Relaxed structures: Pm-3m CsCl(100) on I-42d CuInS2(110)

8 cells of CsCl(100) on 3 of CuInS2(110), with [01-1] along [001]; the film is strained by +0.7% and −4.1% in the plane and +1.2% along its normal. The learned potential PET-MAD placed the film on the substrate, for up to three pairs of terminations. DFT then relaxed up to 6 Å on each side of the interface, with the rest of the substrate held and the rest of the film rigid, and the same atoms of each slab alone.

The interface (40 Cl, 40 Cs, 36 Cu, 36 In and 72 S atoms), relaxed in r2SCAN+rVV10:
224
Lattice="-9.0945 6.3681 0 -2.1414 -12.7362 0 0 0 57.6" pbc="T T F"
S -10.19 -2.599 7.088
S -3.413 -2.599 7.088
S -5.731 3.769 7.088
S -3.217 -11.893 7.212
S -5.534 -5.525 7.212
S -7.852 0.843 7.212
In -7.569 -6.739 7.82
In -9.886 -0.371 7.82
In -3.109 -0.371 7.82
Cu -2.995 -9.752 7.888
Cu -5.313 -3.384 7.888
Cu -7.631 2.984 7.888
Cu -6.86 -9.424 9.07
Cu -9.178 -3.056 9.07
Cu -2.401 -3.056 9.07
S -4.576 -8.82 9.157
In -11.169 -6.338 9.237
In -4.392 -6.338 9.237
S -6.894 -2.452 9.157
In -6.71 0.03 9.237
S -9.212 3.916 9.157
S -8.906 -5.392 9.377
S -2.13 -5.392 9.377
S -4.447 0.976 9.377
S -7.78 -8.672 11.063
S -10.098 -2.304 11.063
S -3.321 -2.304 11.063
In -3.325 -9.557 11.172
Cu -7.829 -6.369 11.172
In -5.642 -3.189 11.172
Cu -10.147 -0.001 11.172
Cu -3.37 -0.001 11.172
In -7.96 3.179 11.172
S -5.645 -5.664 11.297
S -7.963 0.704 11.297
S -1.186 0.704 11.297
S -9.049 -5.665 13.009
S -2.272 -5.665 13.009
S -4.59 0.704 13.009
Cu -4.459 -6.368 13.121
In -9.006 -3.184 13.121
In -2.229 -3.184 13.121
Cu -6.777 0 13.121
Cu 0 0 13.121
In -4.547 3.184 13.121
S -4.372 -8.664 13.234
S -6.69 -2.296 13.234
S -9.008 4.072 13.234
S -3.213 -11.848 14.952
S -5.531 -5.48 14.952
S -7.849 0.888 14.952
Cu -3.3 -9.552 15.065
In -7.847 -6.368 15.065
In -1.071 -6.368 15.065
Cu -5.618 -3.184 15.065
In -3.388 0 15.065
Cu -7.936 3.184 15.065
S -10.208 -2.481 15.178
S -3.431 -2.48 15.178
S -5.749 3.888 15.178
S -4.502 -8.849 16.896
S -6.819 -2.481 16.896
S -9.137 3.888 16.896
In -4.459 -6.368 17.008
Cu -9.006 -3.184 17.008
Cu -2.229 -3.184 17.008
In -6.777 0 17.008
In 0 0 17.008
Cu -4.547 3.184 17.008
S -8.919 -5.48 17.121
S -2.143 -5.48 17.121
S -4.46 0.888 17.121
S -7.761 -8.664 18.839
S -10.078 -2.296 18.839
S -3.302 -2.296 18.839
In -3.3 -9.552 18.952
Cu -7.847 -6.368 18.952
Cu -1.071 -6.368 18.952
In -5.618 -3.184 18.952
Cu -3.388 0 18.952
In -7.936 3.184 18.952
S -5.661 -5.665 19.065
S -7.978 0.704 19.065
S -1.202 0.704 19.065
S -9.049 -5.665 20.783
S -2.272 -5.665 20.783
S -4.59 0.704 20.783
Cu -4.459 -6.368 20.896
In -9.006 -3.184 20.896
In -2.229 -3.184 20.896
Cu -6.777 0 20.896
Cu 0 0 20.896
In -4.547 3.184 20.896
S -4.372 -8.664 21.008
S -6.69 -2.296 21.008
S -9.008 4.072 21.008
S -3.213 -11.848 22.726
S -5.531 -5.48 22.726
S -7.849 0.888 22.726
Cu -3.3 -9.552 22.839
In -7.847 -6.368 22.839
In -1.071 -6.368 22.839
Cu -5.618 -3.184 22.839
In -3.388 0 22.839
Cu -7.936 3.184 22.839
S -10.208 -2.481 22.952
S -3.431 -2.48 22.952
S -5.749 3.888 22.952
S -6.838 -2.464 24.625
S -4.502 -8.894 24.686
In -4.435 -6.424 24.736
Cu -8.994 -3.244 24.743
Cu -2.184 -3.169 24.749
S -9.099 3.893 24.699
In -6.776 0.022 24.786
In -0.022 0.013 24.807
Cu -4.566 3.179 24.789
S -8.915 -5.516 24.936
S -2.145 -5.463 24.883
S -4.454 0.884 24.934
S -10.094 -2.259 26.502
S -3.283 -2.204 26.529
S -7.78 -8.597 26.599
In -5.533 -3.209 26.59
In -3.261 -9.584 26.75
Cu -1.13 -6.355 26.757
S -5.68 -5.682 26.779
S -7.997 0.737 26.849
In -7.946 3.247 26.815
Cu -7.955 -6.289 26.934
Cu -3.529 0.092 26.943
S -1.251 0.688 26.862
Cu -3.996 -6.556 27.973
Cu -6.357 -0.174 28.061
In -2.195 -3.366 28.385
In -8.885 -3.216 28.399
In -4.385 2.975 28.366
Cu -11.128 -6.406 28.552
S -6.594 -2.361 28.628
S -2.093 -5.74 28.706
S -4.342 -8.649 28.788
S -9.026 -5.59 28.826
S -4.512 0.635 28.947
S -9.093 4.057 28.885
Cl -3.822 -3.188 30.338
Cl -9.348 -1.599 30.336
Cl -7.749 -8.727 30.36
Cl -3.193 -11.858 30.493
Cs -6.069 -5.78 30.466
Cs -7.708 1.422 31.022
Cs -9.886 -7.132 32.224
Cs -5.563 -10.213 32.316
Cs -2.296 -5.659 32.256
Cs -6.581 -2.266 32.287
Cs -2.564 -1.256 32.449
Cs -1.709 -9.715 32.483
Cl -9.474 3.114 33.987
Cl -8.245 -4.719 34.115
Cl -3.863 -7.893 34.246
Cl -8.979 -0.77 34.192
Cl -5.068 0.119 34.177
Cl -4.344 -3.85 34.261
Cl -7.767 -8.702 34.364
Cl -3.183 -11.891 34.471
Cs -5.469 -10.287 36.31
Cs -10.016 -7.103 36.31
Cs -6.07 -6.307 36.31
Cs -2.125 -5.511 36.31
Cs -10.618 -3.123 36.31
Cs -6.672 -2.327 36.31
Cs -2.726 -1.531 36.31
Cs -7.273 1.653 36.31
Cl -3.195 -11.879 38.381
Cl -7.742 -8.695 38.381
Cl -3.797 -7.899 38.381
Cl -8.344 -4.715 38.381
Cl -4.398 -3.919 38.381
Cl -8.945 -0.735 38.381
Cl -5 0.061 38.381
Cl -9.547 3.245 38.381
Cs -5.469 -10.287 40.451
Cs -10.016 -7.103 40.451
Cs -6.07 -6.307 40.451
Cs -2.125 -5.511 40.451
Cs -10.618 -3.123 40.451
Cs -6.672 -2.327 40.451
Cs -2.726 -1.531 40.451
Cs -7.273 1.653 40.451
Cl -3.195 -11.879 42.521
Cl -7.742 -8.695 42.521
Cl -3.797 -7.899 42.521
Cl -8.344 -4.715 42.521
Cl -4.398 -3.919 42.521
Cl -8.945 -0.735 42.521
Cl -5 0.061 42.521
Cl -9.547 3.245 42.521
Cs -5.469 -10.287 44.592
Cs -10.016 -7.103 44.592
Cs -6.07 -6.307 44.592
Cs -2.125 -5.511 44.592
Cs -10.618 -3.123 44.592
Cs -6.672 -2.327 44.592
Cs -2.726 -1.531 44.592
Cs -7.273 1.653 44.592
Cl -3.796 -7.899 46.567
Cl -8.343 -4.715 46.567
Cl -4.999 0.062 46.567
Cl -9.546 3.246 46.567
Cl -3.193 -11.879 46.75
Cl -7.74 -8.695 46.75
Cl -4.396 -3.919 46.75
Cl -8.943 -0.735 46.75
Cs -6.071 -6.308 48.675
Cs -10.618 -3.124 48.675
Cs -2.726 -1.532 48.675
Cs -7.274 1.652 48.675
Cs -5.473 -10.289 48.811
Cs -10.02 -7.105 48.811
Cs -2.128 -5.513 48.811
Cs -6.676 -2.329 48.811
Cl -3.799 -7.902 50.481
Cl -8.346 -4.718 50.481
Cl -5.002 0.058 50.481
Cl -9.549 3.242 50.481

The strained slab of Pm-3m CsCl(100) alone (40 Cl and 40 Cs atoms), relaxed in r2SCAN+rVV10:
80
Lattice="-9.0945 6.3681 0 -2.1414 -12.7362 0 0 0 33.6" pbc="T T F"
Cl -3.198 -11.878 6.817
Cl -7.745 -8.695 6.82
Cl -4.405 -3.915 6.823
Cl -8.953 -0.734 6.822
Cs -6.074 -6.305 8.429
Cs -10.627 -3.121 8.427
Cs -2.726 -1.527 8.424
Cs -7.277 1.654 8.426
Cs -5.472 -10.288 8.579
Cs -10.018 -7.1 8.578
Cs -2.129 -5.508 8.581
Cs -6.675 -2.318 8.584
Cl -3.801 -7.9 10.488
Cl -8.35 -4.713 10.486
Cl -5.003 0.062 10.488
Cl -9.55 3.247 10.485
Cl -3.201 -11.881 10.685
Cl -7.747 -8.695 10.686
Cl -4.404 -3.921 10.688
Cl -8.95 -0.733 10.688
Cs -5.473 -10.287 12.66
Cs -10.02 -7.103 12.66
Cs -6.074 -6.307 12.66
Cs -2.129 -5.511 12.66
Cs -10.622 -3.123 12.66
Cs -6.676 -2.327 12.66
Cs -2.73 -1.531 12.66
Cs -7.277 1.653 12.66
Cl -3.199 -11.879 14.73
Cl -7.747 -8.695 14.73
Cl -3.801 -7.899 14.73
Cl -8.348 -4.715 14.73
Cl -4.402 -3.919 14.73
Cl -8.95 -0.735 14.73
Cl -5.004 0.061 14.73
Cl -9.551 3.245 14.73
Cs -5.473 -10.287 16.801
Cs -10.02 -7.103 16.801
Cs -6.074 -6.307 16.801
Cs -2.129 -5.511 16.801
Cs -10.622 -3.123 16.801
Cs -6.676 -2.327 16.801
Cs -2.73 -1.531 16.801
Cs -7.277 1.653 16.801
Cl -3.199 -11.879 18.871
Cl -7.747 -8.695 18.871
Cl -3.801 -7.899 18.871
Cl -8.348 -4.715 18.871
Cl -4.402 -3.919 18.871
Cl -8.95 -0.735 18.871
Cl -5.004 0.061 18.871
Cl -9.551 3.245 18.871
Cs -5.473 -10.287 20.942
Cs -10.02 -7.103 20.942
Cs -6.074 -6.307 20.942
Cs -2.129 -5.511 20.942
Cs -10.622 -3.123 20.942
Cs -6.676 -2.327 20.942
Cs -2.73 -1.531 20.942
Cs -7.277 1.653 20.942
Cl -3.8 -7.898 22.916
Cl -8.347 -4.714 22.916
Cl -5.003 0.062 22.916
Cl -9.55 3.246 22.916
Cl -3.197 -11.879 23.1
Cl -7.744 -8.694 23.1
Cl -4.4 -3.918 23.1
Cl -8.947 -0.734 23.1
Cs -6.075 -6.308 25.025
Cs -10.622 -3.123 25.025
Cs -2.73 -1.532 25.025
Cs -7.278 1.653 25.025
Cs -5.477 -10.289 25.16
Cs -10.024 -7.105 25.16
Cs -2.132 -5.513 25.16
Cs -6.68 -2.329 25.16
Cl -3.803 -7.902 26.831
Cl -8.35 -4.718 26.831
Cl -5.006 0.058 26.831
Cl -9.553 3.242 26.831

The interface (40 Cl, 40 Cs, 36 Cu, 36 In and 72 S atoms), relaxed in r2SCAN+rVV10:
224
Lattice="-9.0945 6.3681 0 -2.1414 -12.7362 0 0 0 57.6" pbc="T T F"
S -10.19 -2.599 6.717
S -3.413 -2.599 6.717
S -5.731 3.769 6.717
S -3.217 -11.893 6.84
S -5.534 -5.525 6.84
S -7.852 0.843 6.84
In -7.569 -6.739 7.449
In -9.886 -0.371 7.449
In -3.109 -0.371 7.449
Cu -2.995 -9.752 7.517
Cu -5.313 -3.384 7.517
Cu -7.631 2.984 7.517
Cu -6.86 -9.424 8.698
Cu -9.178 -3.056 8.698
Cu -2.401 -3.056 8.698
S -4.576 -8.82 8.786
S -6.894 -2.452 8.786
S -9.212 3.916 8.786
In -11.169 -6.338 8.866
In -4.392 -6.338 8.866
In -6.71 0.03 8.866
S -8.906 -5.392 9.006
S -2.13 -5.392 9.006
S -4.447 0.976 9.006
S -7.78 -8.672 10.691
S -10.098 -2.304 10.691
S -3.321 -2.304 10.691
In -3.325 -9.557 10.8
Cu -7.829 -6.369 10.8
In -5.642 -3.189 10.8
Cu -10.147 -0.001 10.8
Cu -3.37 -0.001 10.8
In -7.96 3.179 10.8
S -5.645 -5.664 10.925
S -7.963 0.704 10.925
S -1.186 0.704 10.925
S -9.049 -5.665 12.637
S -2.272 -5.665 12.637
S -4.59 0.704 12.637
Cu -4.459 -6.368 12.75
In -9.006 -3.184 12.75
In -2.229 -3.184 12.75
Cu -6.777 0 12.75
Cu 0 0 12.75
In -4.547 3.184 12.75
S -4.372 -8.664 12.863
S -6.69 -2.296 12.863
S -9.008 4.072 12.863
S -3.213 -11.848 14.581
S -5.531 -5.48 14.581
S -7.849 0.888 14.581
Cu -3.3 -9.552 14.693
In -7.847 -6.368 14.693
In -1.071 -6.368 14.693
Cu -5.618 -3.184 14.693
In -3.388 0 14.693
Cu -7.936 3.184 14.693
S -10.208 -2.481 14.806
S -3.431 -2.48 14.806
S -5.749 3.888 14.806
S -4.502 -8.849 16.524
S -6.819 -2.481 16.524
S -9.137 3.888 16.524
In -4.459 -6.368 16.637
Cu -9.006 -3.184 16.637
Cu -2.229 -3.184 16.637
In -6.777 0 16.637
In 0 0 16.637
Cu -4.547 3.184 16.637
S -8.919 -5.48 16.75
S -2.143 -5.48 16.75
S -4.46 0.888 16.75
S -7.761 -8.664 18.468
S -10.078 -2.296 18.468
S -3.302 -2.296 18.468
In -3.3 -9.552 18.58
Cu -7.847 -6.368 18.58
Cu -1.071 -6.368 18.58
In -5.618 -3.184 18.58
Cu -3.388 0 18.58
In -7.936 3.184 18.58
S -5.661 -5.665 18.693
S -7.978 0.704 18.693
S -1.202 0.704 18.693
S -9.049 -5.665 20.411
S -2.272 -5.665 20.411
S -4.59 0.704 20.411
Cu -4.459 -6.368 20.524
In -9.006 -3.184 20.524
In -2.229 -3.184 20.524
Cu -6.777 0 20.524
Cu 0 0 20.524
In -4.547 3.184 20.524
S -4.372 -8.664 20.637
S -6.69 -2.296 20.637
S -9.008 4.072 20.637
S -3.213 -11.848 22.355
S -5.531 -5.48 22.355
S -7.849 0.888 22.355
Cu -3.3 -9.552 22.467
In -7.847 -6.368 22.467
In -1.071 -6.368 22.467
Cu -5.618 -3.184 22.467
In -3.388 0 22.467
Cu -7.936 3.184 22.467
S -10.208 -2.481 22.58
S -3.431 -2.48 22.58
S -5.749 3.888 22.58
S -4.491 -8.857 24.3
S -6.797 -2.484 24.303
S -9.128 3.889 24.288
Cu -6.692 -9.542 24.433
In -4.47 -6.379 24.407
Cu -8.996 -3.17 24.43
Cu -2.229 -3.175 24.427
In -6.789 -0.003 24.416
In -0.012 -0.001 24.415
S -8.925 -5.481 24.541
S -2.154 -5.485 24.541
S -4.467 0.884 24.536
S -7.746 -8.575 26.241
S -10.058 -2.226 26.251
S -3.252 -2.228 26.267
In -7.889 3.221 26.349
In -3.248 -9.519 26.366
S -5.71 -5.632 26.437
In -5.536 -3.137 26.364
S -8.071 0.735 26.426
S -1.257 0.733 26.448
Cu -3.503 0.1 26.526
Cu -1.235 -6.263 26.55
Cu -7.985 -6.239 26.557
Cu -4.146 -6.577 27.712
Cu -10.927 -6.533 27.747
Cu -6.553 -0.24 27.726
In -8.68 -3.615 27.756
In -1.981 -3.555 27.925
In -4.288 2.885 27.895
S -4.351 -8.701 28.424
S -6.681 -2.362 28.411
S -4.641 0.6 28.416
S -9.017 4.054 28.381
S -9.012 -5.825 28.541
S -2.25 -5.823 28.524
Cs -5.79 -5.495 30.67
Cs -10.402 -2.246 30.786
Cs -2.307 -0.584 30.798
Cs -7.046 2.278 30.833
Cl -7.412 -7.98 32.133
Cl -4.01 -3.107 32.125
Cl -2.842 -11.018 32.403
Cl -8.038 -3.901 32.4
Cl -8.672 -0.003 32.425
Cl -3.53 -7.075 32.484
Cl -4.659 0.848 32.534
Cl -9.223 4.029 32.496
Cs -5.167 -9.472 34.333
Cs -9.654 -6.324 34.279
Cs -1.834 -4.701 34.323
Cs -6.316 -1.57 34.297
Cs -5.758 -5.509 34.583
Cs -10.294 -2.33 34.632
Cs -2.386 -0.728 34.631
Cs -6.955 2.432 34.641
Cl -2.871 -11.086 36.547
Cl -7.418 -7.902 36.547
Cl -3.473 -7.106 36.547
Cl -8.02 -3.922 36.547
Cl -4.074 -3.126 36.547
Cl -8.621 0.058 36.547
Cl -4.675 0.855 36.547
Cl -9.223 4.038 36.547
Cs -5.145 -9.494 38.617
Cs -9.692 -6.31 38.617
Cs -5.746 -5.514 38.617
Cs -1.8 -4.718 38.617
Cs -10.293 -2.33 38.617
Cs -6.348 -1.534 38.617
Cs -2.402 -0.738 38.617
Cs -6.949 2.446 38.617
Cl -2.871 -11.086 40.687
Cl -7.418 -7.902 40.687
Cl -3.473 -7.106 40.687
Cl -8.02 -3.922 40.687
Cl -4.074 -3.126 40.687
Cl -8.621 0.058 40.687
Cl -4.675 0.855 40.687
Cl -9.223 4.038 40.687
Cs -5.145 -9.494 42.758
Cs -9.692 -6.31 42.758
Cs -5.746 -5.514 42.758
Cs -1.8 -4.718 42.758
Cs -10.293 -2.33 42.758
Cs -6.348 -1.534 42.758
Cs -2.402 -0.738 42.758
Cs -6.949 2.446 42.758
Cl -2.871 -11.086 44.828
Cl -7.418 -7.902 44.828
Cl -3.473 -7.106 44.828
Cl -8.02 -3.922 44.828
Cl -4.074 -3.126 44.828
Cl -8.621 0.058 44.828
Cl -4.675 0.855 44.828
Cl -9.223 4.038 44.828
Cs -5.143 -9.495 46.785
Cs -9.691 -6.311 46.785
Cs -1.799 -4.719 46.785
Cs -6.346 -1.535 46.785
Cs -5.744 -5.516 47.058
Cs -10.291 -2.332 47.058
Cs -2.4 -0.74 47.058
Cs -6.947 2.444 47.058
Cl -2.866 -11.089 48.941
Cl -7.414 -7.905 48.941
Cl -4.069 -3.129 48.941
Cl -8.617 0.055 48.941
Cl -3.477 -7.116 49.087
Cl -8.024 -3.932 49.087
Cl -4.68 0.845 49.087
Cl -9.227 4.029 49.087
Cs -5.148 -9.507 50.722
Cs -9.695 -6.323 50.722
Cs -1.803 -4.731 50.722
Cs -6.351 -1.547 50.722

The strained slab of Pm-3m CsCl(100) alone (40 Cl and 40 Cs atoms), relaxed in r2SCAN+rVV10:
80
Lattice="-9.0945 6.3681 0 -2.1414 -12.7362 0 0 0 33.6" pbc="T T F"
Cs -5.74 -5.517 6.838
Cs -10.287 -2.333 6.838
Cs -2.396 -0.741 6.838
Cs -6.943 2.443 6.838
Cl -2.865 -11.088 8.403
Cl -7.412 -7.904 8.403
Cl -4.068 -3.128 8.403
Cl -8.615 0.056 8.403
Cl -3.465 -7.106 8.554
Cl -8.012 -3.922 8.554
Cl -4.668 0.854 8.554
Cl -9.215 4.038 8.554
Cs -5.137 -9.492 10.426
Cs -9.684 -6.308 10.426
Cs -1.793 -4.716 10.426
Cs -6.34 -1.532 10.426
Cs -5.738 -5.511 10.718
Cs -10.286 -2.327 10.718
Cs -2.394 -0.735 10.718
Cs -6.941 2.449 10.718
Cl -2.863 -11.082 12.659
Cl -7.411 -7.898 12.659
Cl -3.465 -7.102 12.659
Cl -8.012 -3.918 12.659
Cl -4.066 -3.122 12.659
Cl -8.614 0.062 12.659
Cl -4.668 0.858 12.659
Cl -9.215 4.042 12.659
Cs -5.137 -9.49 14.73
Cs -9.684 -6.306 14.73
Cs -5.739 -5.51 14.73
Cs -1.793 -4.714 14.73
Cs -10.286 -2.326 14.73
Cs -6.34 -1.53 14.73
Cs -2.394 -0.734 14.73
Cs -6.941 2.45 14.73
Cl -2.863 -11.082 16.8
Cl -7.411 -7.898 16.8
Cl -3.465 -7.102 16.8
Cl -8.012 -3.918 16.8
Cl -4.066 -3.122 16.8
Cl -8.614 0.062 16.8
Cl -4.668 0.858 16.8
Cl -9.215 4.042 16.8
Cs -5.137 -9.49 18.87
Cs -9.684 -6.306 18.87
Cs -5.739 -5.51 18.87
Cs -1.793 -4.714 18.87
Cs -10.286 -2.326 18.87
Cs -6.34 -1.53 18.87
Cs -2.394 -0.734 18.87
Cs -6.941 2.45 18.87
Cl -2.863 -11.082 20.941
Cl -7.411 -7.898 20.941
Cl -3.465 -7.102 20.941
Cl -8.012 -3.918 20.941
Cl -4.066 -3.122 20.941
Cl -8.614 0.062 20.941
Cl -4.668 0.858 20.941
Cl -9.215 4.042 20.941
Cs -5.136 -9.492 22.898
Cs -9.683 -6.308 22.898
Cs -1.791 -4.715 22.898
Cs -6.339 -1.532 22.898
Cs -5.736 -5.512 23.171
Cs -10.284 -2.328 23.171
Cs -2.392 -0.736 23.171
Cs -6.939 2.448 23.171
Cl -2.859 -11.085 25.054
Cl -7.406 -7.901 25.054
Cl -4.062 -3.125 25.054
Cl -8.609 0.059 25.054
Cl -3.469 -7.112 25.2
Cl -8.017 -3.928 25.2
Cl -4.672 0.848 25.2
Cl -9.22 4.032 25.2
Cs -5.14 -9.504 26.834
Cs -9.687 -6.32 26.834
Cs -1.796 -4.728 26.834
Cs -6.343 -1.544 26.834
